Relaxed surfaces of Mg5Pt3 (P63/mcm)

Miller indices refer to the conventional cell with roughly a = 7.6 Å, c = 5.5 Å. A slab's termination, or an adsorbate's site, needn't be the most stable one. Unless it was free, the lattice is the bulk crystal's, which may come from another functional.

A (10-12) slab with Mg15Pt beyond the crystal's formula (50 Mg and 22 Pt atoms), relaxed in r2SCAN:
72
Lattice="7.7678 0 0 0 14.492 0 0 0 25.1529" pbc="T T F"
Mg 7.353 5.521 7.056
Mg 4.299 12.767 7.056
Mg 1.048 2.767 7.284
Mg 2.836 10.013 7.284
Mg 5.983 1.391 7.836
Mg 4.051 4.065 7.82
Mg 5.668 8.637 7.836
Mg 7.601 11.311 7.82
Mg 2.992 7.053 8.342
Mg 0.892 14.299 8.342
Pt 1.541 4.815 8.749
Pt 5.477 6.195 8.707
Pt 2.343 12.061 8.749
Pt 6.175 13.441 8.707
Mg 0.121 7.104 9.493
Mg 3.763 14.35 9.493
Mg 6.854 4.032 9.651
Mg 4.798 11.278 9.651
Pt 4.736 2.453 9.923
Pt 6.916 9.699 9.923
Mg 2.01 2.553 10.224
Mg 1.874 9.799 10.224
Mg 3.785 5.004 10.457
Mg 0.099 12.25 10.457
Mg 6.755 0.902 10.856
Mg 4.897 8.148 10.856
Pt 1.528 0.062 11.031
Pt 2.355 7.308 11.031
Pt 6.241 5.896 11.502
Pt 5.411 13.142 11.502
Mg 1.002 5.16 11.97
Mg 2.882 12.406 11.97
Mg 3.912 0.913 12.111
Mg 7.74 8.159 12.111
Pt 3.018 3.502 12.576
Mg 5.719 3.502 12.576
Pt 0.865 10.748 12.576
Mg 5.933 10.748 12.576
Mg 3.912 6.091 13.041
Mg 7.74 13.337 13.041
Mg 1.002 1.845 13.183
Mg 2.882 9.091 13.183
Pt 6.241 1.108 13.65
Pt 5.411 8.354 13.65
Pt 1.528 6.942 14.122
Pt 2.355 14.188 14.122
Mg 6.755 6.102 14.297
Mg 4.897 13.348 14.297
Mg 3.785 2 14.696
Mg 0.099 9.246 14.696
Mg 2.01 4.452 14.929
Mg 1.874 11.698 14.929
Pt 4.736 4.552 15.23
Pt 6.916 11.798 15.23
Mg 6.854 2.972 15.501
Mg 4.798 10.218 15.501
Mg 3.763 7.147 15.66
Mg 0.121 14.393 15.66
Pt 5.477 0.809 16.445
Pt 1.541 2.19 16.404
Pt 6.175 8.055 16.445
Pt 2.343 9.436 16.404
Mg 0.892 7.197 16.811
Mg 2.992 14.443 16.811
Mg 4.051 2.94 17.333
Mg 5.983 5.614 17.317
Mg 7.601 10.186 17.333
Mg 5.668 12.86 17.317
Mg 1.048 4.238 17.869
Mg 2.836 11.484 17.869
Mg 7.353 1.484 18.097
Mg 4.299 8.73 18.097

A (10-12) slab with Mg10 beyond the crystal's formula (50 Mg and 24 Pt atoms), relaxed in r2SCAN:
74
Lattice="7.7678 0 0 0 14.492 0 0 0 25.6103" pbc="T T F"
Mg 0.464 6.507 7.275
Mg 3.791 14.402 7.294
Mg 6.677 3.817 7.404
Mg 4.795 11.155 7.487
Mg 1.892 2.428 7.984
Pt 4.578 2.456 8.034
Mg 3.785 5.056 7.977
Mg 0.126 12.347 8.036
Mg 2.092 9.62 8.074
Mg 6.754 0.899 8.545
Mg 4.79 8.085 8.567
Pt 1.532 0.011 8.875
Pt 2.33 7.174 8.923
Pt 6.281 5.871 8.983
Pt 5.427 13.064 9.047
Mg 7.682 8.112 9.721
Mg 2.911 12.363 9.796
Mg 3.954 0.752 9.915
Mg 0.922 5.036 9.881
Pt 0.849 10.719 10.138
Pt 3.015 3.479 10.21
Mg 5.75 3.514 10.366
Mg 5.896 10.804 10.45
Mg 4.001 6.013 10.663
Mg 7.683 13.276 10.662
Mg 1.007 1.888 11.027
Mg 2.875 9.17 11.084
Pt 5.42 8.323 11.25
Pt 6.244 1.056 11.361
Pt 1.535 6.911 11.725
Pt 2.347 14.153 11.795
Mg 6.764 6.167 12.176
Mg 4.87 13.352 12.205
Mg 0.025 9.16 12.348
Mg 3.842 1.952 12.371
Mg 2.043 4.516 12.799
Pt 4.748 4.503 12.778
Mg 1.841 11.735 12.812
Pt 6.904 11.749 12.833
Mg 0.041 14.3 13.239
Mg 3.859 7.091 13.262
Mg 6.782 2.9 13.405
Mg 4.887 10.085 13.434
Pt 1.537 2.099 13.815
Pt 2.349 9.341 13.886
Pt 5.408 0.704 14.249
Pt 6.232 7.929 14.361
Mg 1.009 7.082 14.526
Mg 2.877 14.364 14.584
Mg 3.969 2.976 14.948
Mg 7.651 10.238 14.948
Mg 5.756 5.448 15.161
Mg 5.902 12.737 15.245
Pt 0.869 12.773 15.4
Pt 3.035 5.533 15.472
Mg 7.697 1.008 15.695
Mg 2.962 11.216 15.73
Mg 0.973 3.889 15.815
Mg 3.97 8.14 15.89
Pt 6.225 3.188 16.564
Pt 5.37 10.381 16.627
Pt 2.351 1.749 16.735
Pt 1.554 9.078 16.687
Mg 6.861 8.167 17.043
Mg 4.897 0.861 17.065
Mg 1.792 6.632 17.537
Mg 3.758 3.905 17.575
Mg 0.099 11.196 17.634
Mg 1.992 13.824 17.627
Pt 7.074 13.796 17.576
Mg 6.857 5.097 18.124
Mg 4.975 12.435 18.206
Mg 0.092 1.85 18.316
Mg 3.42 9.745 18.335

A (10-12) slab with Mg10Pt2 beyond the crystal's formula (50 Mg and 26 Pt atoms), relaxed in r2SCAN:
76
Lattice="7.7678 0 0 0 14.492 0 0 0 25.6103" pbc="T T F"
Mg 0.093 7.156 7.289
Mg 3.791 14.402 7.289
Mg 6.713 3.893 7.438
Mg 4.939 11.139 7.438
Mg 1.916 2.402 7.996
Pt 4.6 2.49 8.012
Mg 3.802 5.092 7.958
Mg 1.968 9.648 7.996
Pt 7.051 9.736 8.012
Mg 0.082 12.338 7.958
Mg 6.766 0.922 8.541
Mg 4.886 8.168 8.541
Pt 2.354 7.228 8.858
Pt 1.53 14.474 8.858
Pt 6.254 5.864 9.059
Pt 5.397 13.11 9.059
Mg 0.959 5.11 9.775
Mg 2.925 12.356 9.775
Mg 3.955 0.791 9.898
Mg 7.697 8.037 9.898
Pt 3.007 3.502 10.193
Pt 0.876 10.748 10.193
Mg 5.739 3.519 10.382
Mg 5.913 10.765 10.382
Mg 3.975 6.045 10.636
Mg 7.677 13.291 10.636
Mg 1.004 1.91 11.033
Mg 2.88 9.156 11.033
Pt 6.246 1.078 11.369
Pt 5.406 8.324 11.369
Pt 1.535 6.914 11.759
Pt 2.349 14.16 11.759
Mg 6.768 6.113 12.164
Mg 4.883 13.359 12.164
Mg 3.827 1.952 12.38
Mg 0.057 9.198 12.38
Mg 2.023 4.503 12.805
Pt 4.735 4.503 12.805
Mg 1.86 11.749 12.805
Pt 6.917 11.749 12.805
Mg 3.827 7.054 13.23
Mg 0.057 14.3 13.23
Mg 6.768 2.893 13.446
Mg 4.883 10.139 13.446
Pt 1.535 2.092 13.851
Pt 2.349 9.338 13.851
Pt 5.406 0.682 14.241
Pt 6.246 7.928 14.241
Mg 1.004 7.096 14.577
Mg 2.88 14.342 14.577
Mg 3.975 2.961 14.974
Mg 7.677 10.207 14.974
Mg 5.739 5.487 15.228
Mg 5.913 12.733 15.228
Pt 3.007 5.504 15.417
Pt 0.876 12.75 15.417
Mg 7.697 0.969 15.712
Mg 3.955 8.215 15.712
Mg 0.959 3.896 15.835
Mg 2.925 11.142 15.835
Pt 6.254 3.142 16.551
Pt 5.397 10.388 16.551
Pt 2.354 1.777 16.752
Pt 1.53 9.023 16.752
Mg 4.886 0.838 17.069
Mg 6.766 8.084 17.069
Pt 4.6 6.516 17.598
Mg 1.916 6.604 17.614
Pt 7.051 13.762 17.598
Mg 1.968 13.85 17.614
Mg 3.802 3.913 17.652
Mg 0.082 11.159 17.652
Mg 6.713 5.113 18.173
Mg 4.939 12.359 18.173
Mg 0.093 1.85 18.321
Mg 3.791 9.096 18.321

A (10-12) slab with Mg8 beyond the crystal's formula (48 Mg and 24 Pt atoms), relaxed in r2SCAN:
72
Lattice="7.7678 0 0 0 14.492 0 0 0 25.6103" pbc="T T F"
Mg 0.007 7.101 7.334
Mg 3.407 13.762 7.265
Mg 4.959 11.044 7.383
Mg 1.961 9.635 7.969
Pt 7.051 9.685 8.021
Mg 0.086 12.289 7.975
Mg 1.901 2.36 8.093
Mg 3.894 5.082 8.062
Mg 4.881 8.15 8.573
Mg 6.85 0.781 8.659
Pt 2.344 7.205 8.809
Pt 1.534 14.437 8.903
Pt 5.352 13.086 8.963
Pt 6.223 5.908 9.237
Mg 3.975 0.831 9.744
Mg 0.959 5.099 9.759
Mg 7.744 8.029 9.921
Mg 2.951 12.273 9.86
Pt 3.05 3.485 10.129
Pt 0.872 10.715 10.2
Mg 5.766 3.556 10.394
Mg 5.899 10.758 10.369
Mg 3.915 6.044 10.671
Mg 7.65 13.242 10.674
Mg 2.881 9.125 11.02
Mg 1.016 1.922 11.088
Pt 6.23 1.098 11.289
Pt 5.411 8.309 11.37
Pt 2.353 14.143 11.697
Pt 1.534 6.903 11.809
Mg 6.777 6.102 12.177
Mg 4.885 13.399 12.171
Mg 3.835 1.921 12.344
Mg 0.043 9.205 12.373
Mg 2.038 4.489 12.812
Pt 4.75 4.498 12.811
Mg 1.846 11.763 12.799
Pt 6.902 11.754 12.799
Mg 3.841 7.047 13.237
Mg 0.049 14.331 13.266
Mg 6.767 2.853 13.439
Mg 4.875 10.15 13.433
Pt 2.35 9.348 13.801
Pt 1.531 2.109 13.914
Pt 6.241 7.943 14.24
Pt 5.421 0.662 14.321
Mg 2.868 14.33 14.522
Mg 1.003 7.127 14.59
Mg 4.002 3.01 14.937
Mg 7.737 10.208 14.94
Mg 5.753 5.494 15.242
Mg 5.886 12.696 15.217
Pt 3.012 5.537 15.411
Pt 0.834 12.767 15.481
Mg 3.907 8.223 15.689
Mg 0.933 3.979 15.751
Mg 7.677 0.929 15.867
Mg 2.925 11.153 15.852
Pt 5.429 10.344 16.373
Pt 6.299 3.166 16.648
Pt 2.35 1.815 16.707
Pt 1.54 9.047 16.801
Mg 4.802 0.979 16.951
Mg 6.771 8.102 17.037
Mg 7.757 11.17 17.549
Mg 1.983 13.892 17.518
Mg 3.798 3.963 17.635
Mg 1.923 6.617 17.642
Pt 4.601 6.567 17.589
Mg 6.693 5.208 18.227
Mg 0.477 2.49 18.345
Mg 3.877 9.151 18.276

A (10-12) slab with Mg13Pt beyond the crystal's formula (48 Mg and 22 Pt atoms), relaxed in r2SCAN:
70
Lattice="7.7678 0 0 0 14.492 0 0 0 25.6103" pbc="T T F"
Mg 3.446 13.783 7.268
Mg 0.229 6.306 7.375
Mg 4.9 10.989 7.487
Mg 2.085 9.582 8.034
Mg 0.151 12.314 8.026
Mg 1.891 2.401 8.112
Mg 3.893 5.023 8.096
Mg 4.749 8.051 8.587
Mg 6.859 0.775 8.652
Pt 2.269 7.102 8.825
Pt 5.405 13.039 8.934
Pt 1.559 14.465 8.909
Pt 6.222 5.923 9.266
Mg 3.996 0.814 9.747
Mg 7.711 8.123 9.715
Mg 2.962 12.269 9.838
Mg 0.928 5.021 9.945
Pt 0.856 10.69 10.117
Pt 3.065 3.459 10.181
Mg 5.781 3.547 10.392
Mg 5.888 10.799 10.447
Mg 3.895 6.023 10.706
Mg 7.654 13.234 10.682
Mg 1.026 1.903 11.102
Mg 2.878 9.131 11.055
Pt 5.425 8.297 11.238
Pt 6.239 1.087 11.281
Pt 2.356 14.119 11.689
Pt 1.527 6.911 11.783
Mg 6.758 6.161 12.204
Mg 4.879 13.401 12.196
Mg 3.839 1.906 12.349
Mg 0.013 9.169 12.33
Mg 2.048 4.512 12.843
Pt 4.752 4.485 12.79
Mg 1.835 11.74 12.767
Pt 6.9 11.767 12.821
Mg 3.871 7.083 13.28
Mg 0.045 14.346 13.262
Mg 6.772 2.851 13.414
Mg 4.893 10.091 13.406
Pt 2.356 9.341 13.827
Pt 1.527 2.133 13.921
Pt 5.413 0.673 14.33
Pt 6.227 7.955 14.372
Mg 2.858 14.349 14.508
Mg 1.006 7.121 14.556
Mg 3.997 3.017 14.928
Mg 7.757 10.229 14.904
Mg 5.764 5.453 15.163
Mg 5.871 12.705 15.218
Pt 0.819 12.793 15.429
Pt 3.028 5.562 15.493
Mg 2.956 11.231 15.665
Mg 0.922 3.983 15.772
Mg 7.656 0.946 15.863
Mg 3.941 8.129 15.895
Pt 5.43 10.329 16.345
Pt 2.325 1.787 16.702
Pt 6.247 3.213 16.676
Pt 1.615 9.15 16.785
Mg 4.793 0.985 16.959
Mg 6.902 8.201 17.023
Mg 7.758 11.228 17.514
Mg 1.993 13.85 17.498
Mg 3.733 3.938 17.585
Mg 1.799 6.67 17.576
Mg 6.752 5.263 18.123
Mg 3.655 9.946 18.236
Mg 0.438 2.468 18.342

A (10-12) slab with Mg11Pt beyond the crystal's formula (46 Mg and 22 Pt atoms), relaxed in r2SCAN:
68
Lattice="7.7678 0 0 0 14.492 0 0 0 25.1529" pbc="T T F"
Mg 7.481 5.357 7.111
Mg 4.171 12.603 7.111
Mg 5.88 1.362 7.848
Mg 3.894 4.045 7.837
Mg 5.772 8.608 7.848
Mg 7.757 11.291 7.837
Mg 3.006 7.041 8.455
Mg 0.878 14.287 8.455
Pt 5.466 6.15 8.596
Pt 6.185 13.396 8.596
Pt 1.527 4.892 8.956
Pt 2.356 12.137 8.956
Mg 0.068 7.085 9.514
Mg 3.816 14.331 9.514
Mg 6.834 4.01 9.659
Mg 4.817 11.256 9.659
Pt 4.708 2.45 9.912
Pt 6.943 9.696 9.912
Mg 1.986 2.551 10.172
Mg 1.898 9.797 10.172
Mg 3.841 5.007 10.469
Mg 0.042 12.253 10.469
Mg 6.752 0.893 10.855
Mg 4.9 8.139 10.855
Pt 1.542 0.085 11.062
Pt 2.342 7.331 11.062
Pt 6.24 5.889 11.501
Pt 5.412 13.135 11.501
Mg 1.005 5.144 11.943
Mg 2.878 12.39 11.943
Mg 3.927 0.919 12.111
Mg 7.725 8.165 12.111
Pt 3.024 3.502 12.576
Mg 5.726 3.502 12.576
Pt 0.86 10.748 12.576
Mg 5.925 10.748 12.576
Mg 3.927 6.086 13.042
Mg 7.725 13.332 13.042
Mg 1.005 1.861 13.21
Mg 2.878 9.107 13.21
Pt 6.24 1.116 13.652
Pt 5.412 8.362 13.652
Pt 1.542 6.919 14.091
Pt 2.342 14.165 14.091
Mg 6.752 6.112 14.298
Mg 4.9 13.358 14.298
Mg 3.841 1.998 14.684
Mg 0.042 9.244 14.684
Mg 1.986 4.453 14.981
Mg 1.898 11.699 14.981
Pt 4.708 4.554 15.241
Pt 6.943 11.8 15.241
Mg 6.834 2.995 15.494
Mg 4.817 10.241 15.494
Mg 3.816 7.165 15.639
Mg 0.068 14.411 15.639
Pt 1.527 2.113 16.197
Pt 2.356 9.359 16.197
Pt 5.466 0.854 16.557
Pt 6.185 8.1 16.557
Mg 0.878 7.21 16.698
Mg 3.006 14.456 16.698
Mg 3.894 2.96 17.315
Mg 5.88 5.643 17.305
Mg 7.757 10.206 17.315
Mg 5.772 12.889 17.305
Mg 7.481 1.647 18.042
Mg 4.171 8.893 18.042

A (10-12) slab with Mg16Pt2 beyond the crystal's formula (46 Mg and 20 Pt atoms), relaxed in r2SCAN:
66
Lattice="7.7678 0 0 0 14.492 0 0 0 25.6103" pbc="T T F"
Mg 3.448 13.658 7.308
Mg 5.044 10.962 7.45
Mg 2.286 9.822 8.044
Mg 0.184 12.298 8.036
Mg 1.977 2.327 8.07
Mg 4.453 4.592 8.124
Mg 4.86 8.064 8.54
Mg 6.889 0.743 8.69
Pt 1.592 14.43 8.943
Pt 5.441 12.997 8.96
Pt 6.179 5.98 9.529
Mg 4.04 0.785 9.75
Mg 0.057 8.072 9.67
Mg 0.897 5.039 9.786
Mg 2.99 12.262 9.931
Pt 3.067 3.483 10.098
Pt 0.893 10.597 10.088
Mg 5.832 3.518 10.508
Mg 5.917 10.779 10.465
Mg 3.765 6.025 10.627
Mg 7.698 13.177 10.713
Mg 1.043 1.891 11.065
Mg 2.889 9.175 11.14
Pt 5.379 8.27 11.172
Pt 6.269 1.059 11.305
Pt 1.5 6.922 11.733
Pt 2.362 14.126 11.743
Mg 6.739 6.172 12.238
Mg 4.899 13.392 12.189
Mg 3.843 1.923 12.326
Mg 0.005 9.164 12.343
Mg 2.03 4.489 12.743
Pt 4.723 4.512 12.762
Pt 6.929 11.74 12.848
Mg 1.854 11.763 12.868
Mg 3.879 7.088 13.268
Mg 0.041 14.329 13.285
Mg 6.753 2.86 13.421
Mg 4.913 10.08 13.373
Pt 1.522 2.126 13.867
Pt 2.384 9.33 13.878
Pt 5.383 0.701 14.305
Pt 6.272 7.982 14.438
Mg 0.995 7.077 14.471
Mg 2.841 14.361 14.545
Mg 3.954 3.075 14.897
Mg 0.119 10.227 14.983
Mg 5.735 5.473 15.145
Mg 5.82 12.734 15.103
Pt 2.991 5.655 15.523
Pt 0.817 12.769 15.513
Mg 0.893 3.99 15.68
Mg 2.986 11.213 15.824
Mg 7.612 0.975 15.861
Mg 3.827 8.18 15.94
Pt 5.473 10.272 16.081
Pt 2.292 1.822 16.667
Pt 6.211 3.255 16.651
Mg 4.762 1.017 16.921
Mg 6.791 8.188 17.07
Mg 7.198 11.66 17.486
Mg 1.907 13.925 17.54
Mg 3.7 3.954 17.574
Mg 1.598 6.43 17.566
Mg 6.608 5.29 18.16
Mg 0.436 2.594 18.302

A (10-12) slab with Mg5Pt beyond the crystal's formula (50 Mg and 28 Pt atoms), relaxed in r2SCAN:
78
Lattice="7.7678 0 0 0 14.492 0 0 0 26.2723" pbc="T T F"
Mg 4.025 0.017 7.484
Mg 0.07 7.212 7.619
Mg 4.854 11.152 7.693
Pt 2.579 12.326 7.744
Mg 6.733 3.916 7.756
Mg 1.939 9.81 8.236
Mg 7.755 12.315 8.188
Mg 1.947 2.401 8.312
Mg 3.793 5.13 8.283
Pt 4.633 2.52 8.364
Pt 6.964 9.746 8.387
Mg 6.805 0.952 8.914
Mg 4.882 8.161 8.891
Pt 1.56 14.46 9.111
Pt 2.345 7.325 9.156
Pt 6.259 5.872 9.394
Pt 5.443 13.123 9.409
Mg 0.987 5.158 10.082
Mg 3.938 0.775 10.207
Mg 7.707 8.047 10.237
Mg 2.949 12.318 10.267
Pt 3.011 3.514 10.502
Pt 0.834 10.718 10.602
Mg 5.738 3.542 10.735
Mg 5.894 10.769 10.709
Mg 7.717 13.305 10.932
Mg 3.95 6.055 10.96
Mg 1.019 1.886 11.318
Mg 2.867 9.144 11.345
Pt 6.251 1.083 11.687
Pt 5.399 8.325 11.702
Pt 1.522 6.921 12.124
Pt 2.366 14.175 12.145
Mg 6.757 6.109 12.489
Mg 4.904 13.376 12.517
Mg 3.848 1.969 12.707
Mg 0.046 9.185 12.724
Mg 2.027 4.489 13.084
Pt 6.921 11.733 13.094
Pt 4.731 4.519 13.178
Mg 1.857 11.763 13.188
Mg 3.838 7.067 13.548
Mg 0.036 14.283 13.566
Mg 6.747 2.876 13.756
Mg 4.894 10.143 13.783
Pt 1.518 2.077 14.127
Pt 2.362 9.331 14.148
Pt 5.401 0.677 14.585
Pt 6.253 7.927 14.571
Mg 1.016 7.108 14.927
Mg 2.865 14.366 14.954
Mg 3.935 2.947 15.34
Mg 7.702 10.197 15.313
Mg 5.914 12.71 15.537
Mg 5.757 5.483 15.563
Pt 3.05 5.534 15.67
Pt 0.873 12.738 15.77
Mg 0.935 3.934 16.005
Mg 3.945 8.205 16.035
Mg 7.713 0.985 16.065
Mg 2.897 11.094 16.191
Pt 6.208 3.129 16.863
Pt 5.393 10.38 16.879
Pt 1.538 8.927 17.116
Pt 2.323 1.792 17.161
Mg 4.847 0.808 17.358
Mg 6.77 8.091 17.381
Pt 4.688 6.506 17.885
Pt 7.019 13.732 17.909
Mg 1.945 6.442 18.036
Mg 0.091 11.122 17.989
Mg 1.937 13.851 17.96
Mg 3.897 3.937 18.084
Pt 1.305 3.926 18.528
Mg 4.919 12.336 18.516
Mg 6.798 5.1 18.58
Mg 3.814 9.04 18.653
Mg 7.626 1.743 18.788

A (10-12) slab with Mg17Pt beyond the crystal's formula (52 Mg and 22 Pt atoms), relaxed in r2SCAN:
74
Lattice="7.7678 0 0 0 14.492 0 0 0 28.0286" pbc="T T F"
Mg 7.049 13.939 7.383
Mg 4.108 12.899 8.389
Mg 7.301 5.441 8.486
Mg 1.069 2.736 8.608
Mg 2.936 10.009 8.763
Mg 7.746 11.206 9.231
Mg 5.936 1.521 9.314
Mg 4.038 4.063 9.268
Mg 5.698 8.591 9.279
Pt 6.288 13.436 9.742
Mg 2.994 7.026 9.778
Mg 1.045 14.342 9.87
Pt 1.533 4.768 10.129
Pt 5.477 6.166 10.166
Pt 2.41 12.065 10.236
Mg 0.141 7.068 10.917
Mg 4.909 11.395 11.048
Mg 3.937 14.309 10.995
Mg 6.881 4.021 11.124
Pt 6.935 9.696 11.345
Pt 4.746 2.482 11.427
Mg 2.012 2.547 11.651
Mg 1.881 9.807 11.658
Mg 0.004 12.297 11.84
Mg 3.753 5.017 11.907
Mg 6.772 0.852 12.211
Mg 4.899 8.156 12.281
Pt 1.557 0.054 12.48
Pt 2.358 7.322 12.468
Pt 6.244 5.899 12.943
Pt 5.396 13.188 13.1
Mg 1.011 5.164 13.426
Mg 2.875 12.373 13.368
Mg 7.736 8.147 13.541
Mg 3.878 0.943 13.571
Pt 3.034 3.507 14.038
Mg 5.73 3.522 14.046
Pt 0.85 10.743 13.991
Mg 5.921 10.728 13.982
Mg 3.916 6.103 14.488
Mg 0.005 13.307 14.458
Mg 2.873 9.087 14.603
Mg 1.009 1.877 14.66
Pt 6.255 1.062 14.929
Pt 5.408 8.352 15.085
Pt 2.327 14.197 15.548
Pt 1.525 6.929 15.561
Mg 6.753 6.095 15.747
Mg 4.88 13.398 15.818
Mg 0.131 9.234 16.121
Mg 3.88 1.953 16.188
Mg 2.003 4.443 16.371
Mg 1.872 11.703 16.377
Pt 6.905 11.769 16.602
Pt 4.717 4.554 16.683
Mg 4.771 10.23 16.904
Mg 6.743 2.855 16.981
Mg 7.715 14.433 17.034
Mg 3.743 7.183 17.112
Pt 1.474 2.185 17.793
Pt 6.174 8.084 17.862
Pt 2.35 9.483 17.899
Mg 2.839 14.401 18.158
Pt 5.364 0.815 18.287
Mg 0.89 7.224 18.25
Mg 5.954 5.659 18.749
Mg 5.715 12.729 18.715
Mg 3.906 3.045 18.797
Mg 7.614 10.188 18.761
Mg 0.948 4.241 19.265
Mg 2.814 11.515 19.42
Mg 4.351 8.809 19.543
Mg 7.544 1.352 19.64
Mg 4.603 0.311 20.646

A (10-12) slab with Mg20Pt2 beyond the crystal's formula (50 Mg and 20 Pt atoms), relaxed in r2SCAN:
70
Lattice="7.7678 0 0 0 14.492 0 0 0 25.6103" pbc="T T F"
Mg 7.67 6.909 7.109
Mg 3.462 13.734 7.307
Mg 7.006 3.818 7.517
Mg 4.817 10.936 7.579
Mg 4.042 4.643 8.029
Mg 2.002 9.528 8.038
Mg 1.842 2.308 8.061
Mg 0.115 12.26 8.069
Mg 6.866 0.78 8.572
Mg 4.809 8.056 8.567
Pt 6.239 5.829 8.962
Pt 5.402 13.015 8.991
Pt 1.57 14.38 8.952
Mg 3.994 0.808 9.742
Mg 0.977 5.13 9.809
Mg 7.686 8.052 9.813
Mg 2.944 12.241 9.913
Pt 3.028 3.458 10.14
Pt 0.847 10.618 10.14
Mg 5.787 3.532 10.436
Mg 5.881 10.787 10.498
Mg 3.914 6.01 10.613
Mg 7.651 13.208 10.708
Mg 1.014 1.88 11.065
Mg 2.864 9.187 11.126
Pt 5.345 8.292 11.22
Pt 6.241 1.049 11.254
Pt 1.538 6.923 11.756
Pt 2.346 14.125 11.755
Mg 6.757 6.173 12.151
Mg 4.879 13.4 12.221
Mg 3.863 1.906 12.336
Mg 7.755 9.176 12.373
Mg 2.064 4.49 12.738
Pt 4.762 4.505 12.75
Pt 6.89 11.747 12.86
Mg 1.819 11.762 12.872
Mg 3.897 7.076 13.237
Mg 0.021 14.346 13.274
Mg 6.773 2.852 13.389
Mg 4.895 10.079 13.46
Pt 1.538 2.127 13.855
Pt 2.346 9.329 13.854
Pt 5.411 0.71 14.356
Pt 6.307 7.96 14.39
Mg 1.02 7.065 14.485
Mg 2.87 14.372 14.546
Mg 4 3.044 14.902
Mg 7.738 10.242 14.998
Mg 5.771 5.465 15.112
Mg 5.864 12.72 15.174
Pt 3.037 5.634 15.471
Pt 0.856 12.794 15.47
Mg 0.94 4.011 15.697
Mg 3.966 8.2 15.797
Mg 2.907 11.122 15.801
Mg 7.657 0.952 15.868
Pt 6.249 3.237 16.619
Pt 5.413 10.423 16.648
Pt 2.314 1.872 16.659
Mg 4.786 0.98 17.039
Mg 6.843 8.196 17.044
Mg 3.769 3.992 17.541
Mg 2.042 13.944 17.549
Mg 1.882 6.724 17.573
Mg 7.61 11.609 17.581
Mg 6.835 5.316 18.031
Mg 4.646 12.434 18.093
Mg 0.422 2.518 18.304
Mg 3.982 9.343 18.502

A (10-12) slab (50 Mg and 30 Pt atoms), relaxed in r2SCAN:
80
Lattice="7.7678 0 0 0 14.492 0 0 0 26.2723" pbc="T T F"
Mg 0.143 6.294 7.494
Mg 3.741 13.54 7.494
Mg 0.96 2.925 7.696
Pt 6.457 4.103 7.743
Mg 2.924 10.171 7.696
Pt 5.195 11.349 7.743
Mg 5.802 1.577 8.231
Mg 3.87 4.081 8.189
Mg 5.85 8.823 8.231
Mg 0.014 11.327 8.189
Pt 3.053 1.516 8.421
Pt 0.831 8.762 8.421
Mg 2.924 7.185 8.906
Mg 0.96 14.431 8.906
Pt 5.444 6.299 9.018
Pt 6.208 13.545 9.018
Pt 1.559 4.895 9.429
Pt 2.325 12.141 9.429
Mg 0.011 7.024 10.217
Mg 3.873 14.27 10.217
Mg 6.804 4.126 10.263
Mg 4.848 11.372 10.263
Pt 4.712 2.48 10.592
Pt 6.94 9.726 10.592
Mg 2.007 2.55 10.74
Mg 1.877 9.796 10.74
Mg 3.873 5.073 10.918
Mg 0.011 12.319 10.918
Mg 6.736 0.857 11.27
Mg 4.916 8.103 11.27
Pt 1.509 0.069 11.652
Pt 2.375 7.315 11.652
Pt 6.262 5.945 12.223
Pt 5.39 13.191 12.223
Mg 1.029 5.137 12.526
Mg 2.855 12.383 12.526
Mg 3.883 0.953 12.723
Mg 0.001 8.199 12.723
Pt 3.037 3.502 13.136
Mg 5.731 3.502 13.136
Pt 0.846 10.748 13.136
Mg 5.921 10.748 13.136
Mg 3.883 6.052 13.55
Mg 0.001 13.298 13.55
Mg 1.029 1.868 13.747
Mg 2.855 9.114 13.747
Pt 6.262 1.059 14.049
Pt 5.39 8.305 14.049
Pt 1.509 6.935 14.621
Pt 2.375 14.181 14.621
Mg 6.736 6.147 15.002
Mg 4.916 13.393 15.002
Mg 3.873 1.932 15.354
Mg 0.011 9.178 15.354
Mg 2.007 4.454 15.532
Mg 1.877 11.7 15.532
Pt 4.712 4.525 15.68
Pt 6.94 11.771 15.68
Mg 6.804 2.879 16.009
Mg 4.848 10.125 16.009
Mg 3.873 7.226 16.055
Mg 0.011 14.472 16.055
Pt 1.559 2.11 16.844
Pt 2.325 9.356 16.844
Pt 5.444 0.705 17.254
Pt 6.208 7.951 17.254
Mg 0.96 7.065 17.367
Mg 2.924 14.311 17.367
Pt 3.053 5.489 17.851
Pt 0.831 12.735 17.851
Mg 5.802 5.428 18.041
Mg 5.85 12.674 18.041
Mg 3.87 2.924 18.083
Mg 0.014 10.17 18.083
Pt 6.457 2.901 18.53
Pt 5.195 10.147 18.53
Mg 0.96 4.079 18.576
Mg 2.924 11.325 18.576
Mg 0.143 0.711 18.778
Mg 3.741 7.957 18.778
